Relaxed structures: Au5Sn with Ni on 4 of 20 Au sites and Zn on 2 of 4 Sn sites

The cell and atoms relaxed within their starting symmetry. The learned potential PET-MAD chose the sites of any additives.

The crystal (Au16Ni4Sn2Zn2), relaxed in r2SCAN:
24
Lattice="7.233 0.1965 0.0515 0.903 7.4826 -0.1561 3.3999 3.0106 7.2996" pbc="T T T"
Au 6.096 1.459 0.047
Sn 4.529 7.376 0.023
Zn 7.661 3.687 0.139
Au 2.568 5.092 0.104
Ni 2.031 7.628 0.935
Au 5.092 3.908 1.121
Au 7.019 6.216 1.072
Au 2.64 2.421 1.245
Au 7.271 2.434 2.465
Ni 8.774 4.73 2.544
Au 3.78 6.122 2.464
Au 5.63 8.575 2.52
Sn 8.349 7.141 3.382
Ni 3.123 8.623 3.396
Zn 3.67 3.523 3.507
Au 6.19 4.877 3.512
Au 8.34 3.525 4.843
Ni 2.713 5.428 4.846
Au 4.869 7.05 4.875
Au 6.998 9.205 4.887
Au 4.335 9.662 5.652
Au 7.403 6.013 5.927
Au 9.407 8.072 5.91
Au 4.95 4.454 6.014
